Relaxed structures from a DFT study of Tl on Si's site in Si (Fd-3m)

They can include metastable forms and reference structures, such as a clean host or a free molecule. Learned potentials proposed many of the starting structures, and made any amorphous part.

A periodic cell (Si215Tl, net moment 1 μB), relaxed in HSE06:
216
Lattice="16.3327 0 0 0 0 16.3327 0 -16.3327 0" pbc="T T T"
Si 0.683 -15.651 0.679
Si 11.571 -15.654 0.675
Si 6.138 -15.649 0.689
Si 3.406 -12.927 0.682
Si 8.85 -12.93 0.677
Si 14.293 -12.933 0.675
Si 0.684 -10.201 0.687
Si 6.126 -10.207 0.681
Si 11.569 -10.211 0.677
Si 3.403 -7.484 0.683
Si 8.846 -7.487 0.681
Si 14.288 -7.499 0.689
Si 0.681 -4.766 0.681
Si 6.123 -4.765 0.683
Si 11.566 -4.768 0.682
Si 3.405 -2.042 0.681
Si 8.84 -2.045 0.687
Si 14.29 -2.044 0.679
Si 4.768 -14.288 2.041
Si 10.21 -14.291 2.035
Si 15.654 -14.29 2.039
Si 2.045 -11.566 2.042
Si 7.488 -11.569 2.04
Si 12.93 -11.571 2.035
Si 4.764 -8.846 2.043
Si 10.208 -8.849 2.04
Si 15.652 -8.846 2.043
Si 2.042 -6.123 2.044
Si 7.485 -6.125 2.043
Si 12.927 -6.129 2.041
Si 4.762 -3.403 2.044
Si 10.205 -3.406 2.042
Si 15.651 -3.405 2.04
Si 2.044 -0.68 2.04
Si 7.485 -0.681 2.043
Si 12.929 -0.682 2.039
Si 3.405 -15.649 3.398
Si 8.838 -15.649 3.39
Si 14.288 -15.649 3.397
Si 0.681 -12.926 3.398
Si 6.125 -12.927 3.402
Si 11.568 -12.929 3.396
Si 3.403 -10.206 3.404
Si 8.846 -10.208 3.401
Si 14.288 -10.199 3.389
Si 0.682 -7.489 3.4
Si 6.123 -7.485 3.404
Si 11.566 -7.486 3.402
Si 3.401 -4.762 3.406
Si 8.844 -4.765 3.405
Si 14.288 -4.766 3.398
Si 0.679 -2.04 3.398
Si 6.127 -2.043 3.4
Si 11.565 -2.042 3.398
Si 15.653 -11.547 4.74
Si 10.186 -0.682 4.74
Si 2.043 -14.288 4.759
Si 7.487 -14.288 4.76
Si 12.927 -14.288 4.757
Si 4.763 -11.567 4.764
Si 10.208 -11.569 4.76
Si 2.042 -8.844 4.766
Si 7.485 -8.846 4.763
Si 12.927 -8.848 4.76
Si 4.761 -6.122 4.766
Si 10.206 -6.124 4.764
Si 15.645 -6.135 4.754
Si 2.036 -3.397 4.766
Si 7.483 -3.403 4.766
Si 12.927 -3.404 4.759
Si 4.774 -0.673 4.754
Si 15.65 -0.679 4.756
Si 11.534 -15.652 6.087
Si 0.671 -15.643 6.114
Si 6.129 -15.649 6.123
Si 3.403 -12.929 6.125
Si 8.845 -12.927 6.121
Si 14.29 -12.895 6.087
Si 0.681 -10.207 6.122
Si 6.123 -10.206 6.124
Si 11.566 -10.206 6.121
Si 3.401 -7.483 6.126
Si 8.844 -7.484 6.124
Si 14.288 -7.49 6.123
Si 0.678 -4.779 6.109
Si 6.121 -4.762 6.126
Si 11.568 -4.764 6.125
Si 3.418 -2.039 6.109
Si 8.846 -2.042 6.122
Si 14.282 -2.032 6.114
Si 15.643 -14.242 7.438
Si 12.881 -0.671 7.438
Si 4.768 -14.288 7.484
Si 10.204 -14.289 7.48
Si 2.041 -11.57 7.487
Si 7.485 -11.566 7.482
Si 12.928 -11.565 7.48
Si 4.762 -8.844 7.486
Si 10.205 -8.847 7.482
Si 15.651 -8.849 7.484
Si 2.036 -6.123 7.491
Si 7.483 -6.123 7.486
Si 12.927 -6.129 7.484
Si 4.762 -3.397 7.491
Si 10.208 -3.402 7.487
Si 15.627 -3.423 7.466
Si 2.061 -0.656 7.466
Si 7.487 -0.68 7.484
Si 14.196 -15.557 8.694
Si 0.809 -2.17 8.719
Si 8.848 -15.651 8.845
Si 0.68 -12.932 8.847
Si 6.129 -12.926 8.846
Si 11.551 -12.912 8.842
Si 3.405 -10.207 8.846
Si 8.84 -10.201 8.843
Si 14.29 -10.209 8.845
Si 0.679 -7.49 8.848
Si 6.127 -7.489 8.845
Si 11.565 -7.491 8.846
Si 3.418 -4.779 8.85
Si 8.846 -4.766 8.846
Si 6.129 -2.04 8.848
Si 11.571 -2.041 8.847
Si 3.413 -15.643 8.856
Si 14.281 -4.774 8.856
Si 7.489 -14.29 10.207
Si 12.912 -14.274 10.188
Si 2.089 -14.242 10.217
Si 10.196 -11.557 10.205
Si 15.655 -11.567 10.205
Si 4.788 -11.547 10.207
Si 2.044 -8.849 10.209
Si 7.485 -8.846 10.208
Si 12.929 -8.85 10.207
Si 4.774 -6.135 10.215
Si 10.186 -6.149 10.207
Si 15.65 -6.132 10.21
Si 12.881 -3.45 10.217
Si 2.061 -3.423 10.233
Si 7.487 -3.405 10.209
Si 4.771 -0.678 10.21
Si 10.206 -0.683 10.205
Tl 15.598 -0.626 10.262
Si 11.582 -15.664 11.557
Si 6.13 -15.649 11.572
Si 3.441 -12.895 11.57
Si 8.852 -12.933 11.567
Si 14.303 -12.944 11.557
Si 0.683 -10.209 11.57
Si 6.138 -10.2 11.572
Si 11.572 -10.213 11.567
Si 3.405 -7.49 11.572
Si 8.838 -7.499 11.572
Si 14.288 -7.491 11.572
Si 0.671 -4.774 11.579
Si 6.129 -4.766 11.572
Si 11.534 -4.802 11.57
Si 3.413 -2.032 11.578
Si 8.848 -2.044 11.57
Si 0.833 -15.557 11.665
Si 14.196 -2.194 11.665
Si 4.771 -14.288 12.934
Si 10.218 -14.299 12.922
Si 15.672 -14.273 12.948
Si 2.048 -11.565 12.932
Si 7.492 -11.571 12.93
Si 12.938 -11.58 12.922
Si 10.21 -8.853 12.93
Si 4.768 -8.848 12.933
Si 15.654 -8.85 12.931
Si 2.043 -6.129 12.933
Si 7.487 -6.129 12.933
Si 12.926 -6.132 12.934
Si 4.768 -3.404 12.933
Si 10.204 -3.409 12.932
Si 7.489 -0.682 12.931
Si 12.912 -0.701 12.948
Si 15.643 -3.45 12.979
Si 2.089 -0.671 12.979
Si 3.44 -15.651 14.326
Si 8.852 -15.654 14.289
Si 14.303 -15.664 14.278
Si 0.686 -12.912 14.31
Si 6.131 -12.929 14.292
Si 11.575 -12.937 14.285
Si 3.406 -10.206 14.294
Si 8.85 -10.211 14.292
Si 14.293 -10.213 14.289
Si 0.681 -7.491 14.295
Si 6.125 -7.486 14.294
Si 11.568 -7.493 14.292
Si 3.403 -4.764 14.292
Si 8.845 -4.768 14.294
Si 14.29 -4.802 14.326
Si 0.68 -2.041 14.29
Si 6.129 -2.042 14.295
Si 11.55 -2.047 14.31
Si 12.938 -14.299 15.642
Si 10.212 -11.574 15.648
Si 2.048 -14.289 15.656
Si 7.492 -14.291 15.65
Si 4.767 -11.569 15.652
Si 15.655 -11.557 15.664
Si 12.93 -8.853 15.65
Si 2.045 -8.846 15.655
Si 7.488 -8.849 15.652
Si 4.763 -6.124 15.654
Si 10.208 -6.128 15.652
Si 15.653 -6.149 15.674
Si 2.041 -3.402 15.652
Si 7.485 -3.406 15.655
Si 12.928 -3.409 15.656
Si 4.788 -0.682 15.674
Si 10.196 -0.683 15.664
Si 15.655 -0.683 15.654

A periodic cell (Si215Tl, charge -1), relaxed in HSE06:
216
Lattice="16.3327 0 0 0 0 16.3327 0 -16.3327 0" pbc="T T T"
Si 0.68 -15.653 0.68
Si 6.125 -15.653 0.681
Si 11.56 -15.654 0.689
Si 3.403 -12.93 0.68
Si 8.856 -12.928 0.689
Si 14.29 -12.93 0.681
Si 0.68 -10.208 0.681
Si 6.125 -10.207 0.682
Si 11.57 -10.207 0.68
Si 3.405 -7.477 0.689
Si 8.847 -7.486 0.681
Si 14.29 -7.487 0.68
Si 0.678 -4.773 0.69
Si 6.125 -4.763 0.68
Si 11.569 -4.764 0.681
Si 3.403 -2.042 0.681
Si 8.846 -2.042 0.68
Si 14.29 -2.042 0.682
Si 4.764 -14.291 2.042
Si 10.208 -14.291 2.042
Si 15.652 -14.291 2.042
Si 2.042 -11.569 2.042
Si 7.486 -11.568 2.043
Si 12.93 -11.568 2.041
Si 4.765 -8.847 2.043
Si 10.208 -8.847 2.042
Si 15.651 -8.847 2.041
Si 2.042 -6.125 2.042
Si 7.486 -6.125 2.042
Si 12.93 -6.125 2.042
Si 4.765 -3.403 2.041
Si 10.208 -3.403 2.042
Si 15.651 -3.403 2.043
Si 2.042 -0.681 2.042
Si 7.486 -0.682 2.041
Si 12.93 -0.682 2.043
Si 3.403 -15.653 3.404
Si 8.856 -15.654 3.394
Si 14.29 -15.653 3.403
Si 0.68 -12.93 3.404
Si 6.125 -12.93 3.403
Si 11.56 -12.928 3.394
Si 3.403 -10.208 3.403
Si 8.846 -10.207 3.404
Si 14.29 -10.207 3.402
Si 0.678 -7.477 3.394
Si 6.125 -7.487 3.404
Si 11.569 -7.486 3.403
Si 3.405 -4.773 3.394
Si 8.847 -4.764 3.403
Si 14.29 -4.763 3.404
Si 0.68 -2.042 3.403
Si 6.125 -2.042 3.402
Si 11.57 -2.042 3.404
Si 7.504 -14.292 4.746
Si 12.912 -14.29 4.746
Si 2.041 -8.829 4.746
Si 2.042 -3.421 4.745
Si 2.042 -14.291 4.765
Si 4.759 -11.574 4.768
Si 10.207 -11.568 4.764
Si 15.65 -11.567 4.763
Si 7.484 -8.849 4.766
Si 12.93 -8.847 4.764
Si 4.765 -6.126 4.764
Si 10.208 -6.125 4.764
Si 15.651 -6.124 4.764
Si 7.486 -3.403 4.764
Si 12.932 -3.401 4.766
Si 4.766 -0.683 4.763
Si 10.209 -0.682 4.764
Si 15.657 -0.676 4.768
Si 11.569 -15.653 6.124
Si 0.684 -15.649 6.134
Si 6.151 -15.648 6.098
Si 3.399 -12.934 6.134
Si 8.847 -12.93 6.124
Si 14.264 -12.934 6.098
Si 0.685 -10.181 6.098
Si 6.122 -10.211 6.128
Si 11.568 -10.207 6.124
Si 3.403 -7.486 6.124
Si 8.846 -7.487 6.124
Si 14.29 -7.485 6.124
Si 0.68 -4.764 6.124
Si 6.125 -4.765 6.124
Si 11.57 -4.763 6.124
Si 3.398 -2.068 6.098
Si 8.848 -2.042 6.124
Si 14.294 -2.039 6.128
Si 4.794 -14.309 7.456
Si 10.208 -14.291 7.486
Si 15.622 -14.273 7.456
Si 7.481 -11.574 7.491
Si 12.929 -11.567 7.484
Si 2.024 -11.539 7.456
Si 4.759 -8.852 7.491
Si 10.207 -8.847 7.485
Si 15.65 -8.846 7.484
Si 2.042 -6.125 7.486
Si 7.486 -6.126 7.485
Si 12.93 -6.124 7.485
Si 4.766 -3.404 7.484
Si 10.209 -3.403 7.485
Si 15.657 -3.398 7.491
Si 2.059 -0.711 7.456
Si 7.487 -0.683 7.484
Si 12.934 -0.676 7.491
Si 3.501 -15.751 8.749
Si 0.582 -12.832 8.749
Si 8.846 -15.653 8.847
Si 11.57 -12.93 8.847
Si 8.847 -10.207 8.846
Si 0.68 -7.487 8.847
Si 6.125 -7.486 8.846
Si 11.56 -7.477 8.845
Si 3.403 -4.763 8.847
Si 8.856 -4.773 8.845
Si 14.29 -4.764 8.846
Si 11.569 -2.042 8.847
Si 14.3 -15.649 8.851
Si 6.116 -12.934 8.851
Si 3.399 -10.217 8.851
Si 14.264 -10.181 8.851
Si 6.152 -2.069 8.851
Si 0.684 -2.033 8.851
Tl 2.042 -14.291 10.208
Si 7.484 -14.291 10.208
Si 12.931 -14.291 10.208
Si 10.208 -11.569 10.208
Si 4.794 -11.539 10.226
Si 15.622 -11.539 10.19
Si 2.042 -8.848 10.208
Si 7.504 -8.829 10.209
Si 12.912 -8.829 10.207
Si 4.764 -6.125 10.208
Si 10.208 -6.125 10.208
Si 15.652 -6.125 10.208
Si 2.042 -3.401 10.208
Si 7.504 -3.421 10.207
Si 12.912 -3.421 10.209
Si 4.794 -0.711 10.19
Si 10.208 -0.681 10.208
Si 15.622 -0.711 10.226
Si 11.57 -15.653 11.57
Si 6.116 -15.649 11.565
Si 8.846 -12.93 11.57
Si 14.3 -12.934 11.565
Si 0.684 -10.217 11.565
Si 6.151 -10.181 11.565
Si 11.569 -10.208 11.57
Si 3.403 -7.487 11.57
Si 8.856 -7.477 11.571
Si 14.29 -7.486 11.57
Si 0.68 -4.763 11.57
Si 6.125 -4.764 11.57
Si 11.56 -4.773 11.571
Si 14.264 -2.068 11.565
Si 3.399 -2.033 11.565
Si 8.847 -2.042 11.57
Si 0.582 -15.751 11.668
Si 3.501 -12.832 11.668
Si 10.208 -14.291 12.93
Si 7.487 -11.567 12.932
Si 12.934 -11.574 12.926
Si 15.657 -8.852 12.926
Si 4.766 -8.846 12.932
Si 10.209 -8.847 12.932
Si 2.042 -6.125 12.93
Si 7.486 -6.124 12.932
Si 12.93 -6.126 12.932
Si 4.759 -3.398 12.926
Si 10.207 -3.403 12.932
Si 15.65 -3.404 12.932
Si 7.481 -0.676 12.926
Si 12.929 -0.683 12.932
Si 4.794 -14.273 12.96
Si 15.622 -14.309 12.96
Si 2.059 -11.539 12.96
Si 2.024 -0.711 12.96
Si 8.847 -15.653 14.292
Si 3.399 -15.649 14.283
Si 14.264 -15.648 14.318
Si 0.684 -12.934 14.283
Si 6.152 -12.934 14.318
Si 11.569 -12.93 14.292
Si 3.398 -10.181 14.318
Si 8.848 -10.207 14.292
Si 14.294 -10.211 14.289
Si 0.68 -7.486 14.292
Si 6.125 -7.485 14.292
Si 11.57 -7.487 14.292
Si 3.403 -4.764 14.292
Si 8.846 -4.763 14.292
Si 14.29 -4.765 14.292
Si 0.685 -2.068 14.318
Si 6.122 -2.039 14.289
Si 11.568 -2.042 14.292
Si 15.657 -11.574 15.648
Si 4.759 -0.676 15.648
Si 2.042 -14.291 15.651
Si 7.504 -14.29 15.671
Si 12.912 -14.292 15.671
Si 4.766 -11.567 15.654
Si 10.209 -11.568 15.652
Si 2.042 -8.829 15.671
Si 7.486 -8.847 15.652
Si 12.932 -8.849 15.65
Si 4.765 -6.124 15.652
Si 10.208 -6.125 15.652
Si 15.651 -6.126 15.652
Si 2.041 -3.421 15.671
Si 7.484 -3.401 15.65
Si 12.93 -3.403 15.652
Si 10.207 -0.682 15.652
Si 15.65 -0.683 15.653

A periodic cell (Si215Tl, charge -1), relaxed in HSE06:
216
Lattice="16.3327 0 0 0 0 16.3327 0 -16.3327 0" pbc="T T T"
Si 0.682 -15.652 0.679
Si 6.134 -15.651 0.689
Si 11.569 -15.652 0.68
Si 3.404 -12.93 0.681
Si 8.849 -12.93 0.679
Si 14.291 -12.93 0.68
Si 0.683 -10.199 0.689
Si 6.125 -10.208 0.68
Si 11.569 -10.209 0.679
Si 3.404 -7.485 0.679
Si 8.848 -7.486 0.68
Si 14.29 -7.495 0.689
Si 0.682 -4.765 0.68
Si 6.124 -4.765 0.679
Si 11.569 -4.765 0.681
Si 3.404 -2.043 0.68
Si 8.839 -2.044 0.689
Si 14.291 -2.042 0.679
Si 4.765 -14.29 2.042
Si 10.209 -14.29 2.04
Si 15.653 -14.291 2.041
Si 2.044 -11.569 2.042
Si 7.487 -11.57 2.041
Si 12.929 -11.569 2.04
Si 4.764 -8.847 2.041
Si 10.209 -8.847 2.041
Si 15.653 -8.847 2.041
Si 2.044 -6.125 2.04
Si 7.487 -6.125 2.041
Si 12.929 -6.125 2.042
Si 4.764 -3.404 2.04
Si 10.209 -3.404 2.042
Si 15.653 -3.403 2.041
Si 2.043 -0.681 2.041
Si 7.487 -0.681 2.041
Si 12.931 -0.681 2.041
Si 3.404 -15.652 3.402
Si 8.839 -15.651 3.393
Si 14.291 -15.652 3.403
Si 0.682 -12.93 3.402
Si 6.124 -12.93 3.403
Si 11.569 -12.93 3.401
Si 3.404 -10.21 3.403
Si 8.848 -10.208 3.402
Si 14.29 -10.2 3.393
Si 0.683 -7.495 3.393
Si 6.125 -7.486 3.402
Si 11.569 -7.485 3.403
Si 3.404 -4.765 3.401
Si 8.849 -4.765 3.403
Si 14.291 -4.765 3.402
Si 0.682 -2.042 3.403
Si 6.134 -2.044 3.393
Si 11.569 -2.043 3.402
Si 15.652 -11.551 4.745
Si 15.654 -6.144 4.745
Si 4.783 -0.682 4.745
Si 10.19 -0.68 4.745
Si 2.038 -14.296 4.767
Si 7.486 -14.29 4.763
Si 12.929 -14.289 4.762
Si 4.763 -11.571 4.765
Si 10.209 -11.569 4.763
Si 2.044 -8.848 4.763
Si 7.487 -8.847 4.763
Si 12.929 -8.846 4.763
Si 4.764 -6.125 4.763
Si 10.211 -6.123 4.765
Si 2.045 -3.405 4.762
Si 7.488 -3.404 4.763
Si 12.936 -3.398 4.767
Si 15.653 -0.681 4.764
Si 0.678 -15.656 6.133
Si 6.126 -15.652 6.123
Si 11.543 -15.657 6.098
Si 3.401 -12.933 6.127
Si 8.846 -12.93 6.123
Si 14.296 -12.904 6.097
Si 0.682 -10.209 6.124
Si 6.124 -10.21 6.123
Si 11.569 -10.207 6.123
Si 3.404 -7.487 6.123
Si 8.849 -7.485 6.123
Si 14.291 -7.486 6.123
Si 0.677 -4.791 6.097
Si 6.127 -4.765 6.123
Si 11.573 -4.762 6.127
Si 3.43 -2.038 6.097
Si 8.848 -2.043 6.124
Si 14.295 -2.038 6.133
Si 4.76 -14.296 7.49
Si 10.207 -14.289 7.483
Si 15.635 -14.261 7.455
Si 2.038 -11.574 7.49
Si 7.485 -11.569 7.484
Si 12.928 -11.568 7.483
Si 4.764 -8.848 7.484
Si 10.209 -8.846 7.484
Si 15.653 -8.847 7.485
Si 2.045 -6.126 7.483
Si 7.488 -6.125 7.484
Si 12.936 -6.121 7.49
Si 4.766 -3.405 7.483
Si 10.213 -3.398 7.49
Si 15.671 -3.433 7.455
Si 2.072 -0.699 7.455
Si 7.487 -0.681 7.485
Si 12.901 -0.663 7.455
Si 14.194 -15.554 8.748
Si 0.78 -2.14 8.748
Si 3.395 -15.656 8.85
Si 8.848 -15.652 8.846
Si 0.678 -12.939 8.85
Si 6.125 -12.93 8.846
Si 3.404 -10.208 8.846
Si 8.839 -10.2 8.844
Si 14.291 -10.209 8.846
Si 0.682 -7.485 8.846
Si 6.134 -7.495 8.844
Si 11.569 -7.486 8.846
Si 8.848 -4.765 8.846
Si 14.296 -4.756 8.85
Si 6.125 -2.043 8.846
Si 11.578 -2.038 8.85
Si 11.543 -12.904 8.851
Si 3.43 -4.791 8.851
Si 2.073 -14.261 10.225
Si 7.487 -14.291 10.207
Si 12.901 -14.261 10.189
Si 4.783 -11.551 10.208
Si 10.19 -11.551 10.207
Si 15.653 -11.571 10.207
Si 2.043 -8.847 10.207
Si 7.487 -8.847 10.207
Si 12.931 -8.847 10.207
Si 4.783 -6.144 10.206
Si 10.19 -6.143 10.208
Si 15.653 -6.124 10.207
Si 2.073 -3.433 10.189
Si 7.487 -3.403 10.207
Si 12.901 -3.433 10.225
Si 4.763 -0.681 10.207
Si 10.21 -0.681 10.207
Tl 15.653 -0.681 10.208
Si 6.125 -15.652 11.569
Si 11.578 -15.656 11.565
Si 3.43 -12.904 11.564
Si 8.848 -12.93 11.569
Si 14.296 -12.939 11.564
Si 0.682 -10.209 11.569
Si 6.134 -10.2 11.57
Si 11.569 -10.208 11.569
Si 3.404 -7.486 11.569
Si 8.839 -7.495 11.57
Si 14.291 -7.485 11.569
Si 0.678 -4.756 11.565
Si 6.126 -4.765 11.569
Si 11.543 -4.791 11.564
Si 3.395 -2.038 11.565
Si 8.848 -2.042 11.569
Si 0.78 -15.554 11.667
Si 14.193 -2.141 11.667
Si 4.766 -14.289 12.932
Si 10.213 -14.296 12.925
Si 2.044 -11.568 12.932
Si 7.488 -11.569 12.931
Si 12.936 -11.574 12.925
Si 4.765 -8.846 12.931
Si 10.209 -8.848 12.931
Si 15.653 -8.847 12.93
Si 2.038 -6.121 12.925
Si 7.486 -6.125 12.931
Si 12.929 -6.126 12.932
Si 4.76 -3.398 12.925
Si 10.207 -3.405 12.932
Si 7.487 -0.681 12.93
Si 15.671 -14.261 12.96
Si 15.635 -3.433 12.96
Si 2.073 -0.663 12.96
Si 12.901 -0.699 12.96
Si 3.43 -15.657 14.317
Si 8.848 -15.652 14.291
Si 14.296 -15.656 14.282
Si 0.677 -12.904 14.317
Si 6.127 -12.93 14.291
Si 11.572 -12.933 14.288
Si 3.404 -10.207 14.291
Si 8.849 -10.21 14.291
Si 14.291 -10.209 14.291
Si 0.682 -7.486 14.291
Si 6.124 -7.485 14.291
Si 11.569 -7.487 14.291
Si 3.401 -4.761 14.288
Si 8.846 -4.765 14.291
Si 14.296 -4.791 14.317
Si 0.678 -2.038 14.282
Si 6.125 -2.043 14.291
Si 11.543 -2.038 14.317
Si 12.936 -14.296 15.647
Si 10.211 -11.571 15.65
Si 4.763 -6.123 15.649
Si 2.038 -3.398 15.647
Si 2.044 -14.289 15.653
Si 7.488 -14.29 15.651
Si 4.764 -11.57 15.651
Si 15.654 -11.551 15.67
Si 2.044 -8.846 15.652
Si 7.487 -8.847 15.651
Si 12.929 -8.848 15.651
Si 10.209 -6.125 15.651
Si 15.652 -6.144 15.67
Si 7.485 -3.404 15.652
Si 12.929 -3.405 15.653
Si 4.783 -0.68 15.67
Si 10.19 -0.682 15.67
Si 15.653 -0.681 15.65
